Relaxed structures from a DFT study of gaseous SiMe2(OMe)2; name: dimethoxydimethylsilane

They can include metastable forms and fragments. An ion may have rearranged or come apart. Learned potentials proposed many of the starting structures.

The neutral form of SiMe2(OMe)2 (4 C, 12 H, 2 O and 1 Si atoms, singlet), relaxed in ωB97X-D3(BJ):
19
pbc="F F F"
Si 0.434 -0.109 -0.155
C 1.621 1.15 -0.829
H 1.885 0.923 -1.874
H 2.548 1.161 -0.235
H 1.19 2.162 -0.792
C 1.111 -1.839 -0.15
H 2.014 -1.906 0.476
H 0.369 -2.555 0.234
H 1.376 -2.15 -1.173
C -1.75 0.952 -1.288
O -0.948 -0.19 -1.057
H -1.236 1.683 -1.936
H -2.677 0.635 -1.792
H -2.021 1.457 -0.343
C -0.816 -0.305 2.207
O 0.073 0.411 1.37
H -0.387 -1.274 2.517
H -1.781 -0.497 1.706
H -1.005 0.293 3.112

The cation of SiMe2(OMe)2 (4 C, 12 H, 2 O and 1 Si atoms, charge +1, doublet), relaxed in ωB97X-D3(BJ):
19
pbc="F F F"
Si 0.023 -0.311 -0.253
C 1.602 1.148 -0.355
H 2.046 0.892 -1.325
H 2.171 0.879 0.543
H 1.009 2.069 -0.307
C 0.978 -1.878 -0.342
H 1.709 -1.956 0.474
H 0.257 -2.709 -0.26
H 1.493 -1.955 -1.31
C -1.887 0.957 -1.787
O -0.767 0.078 -1.575
H -1.517 1.908 -2.195
H -2.545 0.478 -2.523
H -2.431 1.129 -0.847
C -0.406 -0.165 2.476
O -0.693 0.131 1.1
H 0.278 -1.022 2.566
H -1.357 -0.4 2.973
H 0.039 0.724 2.946
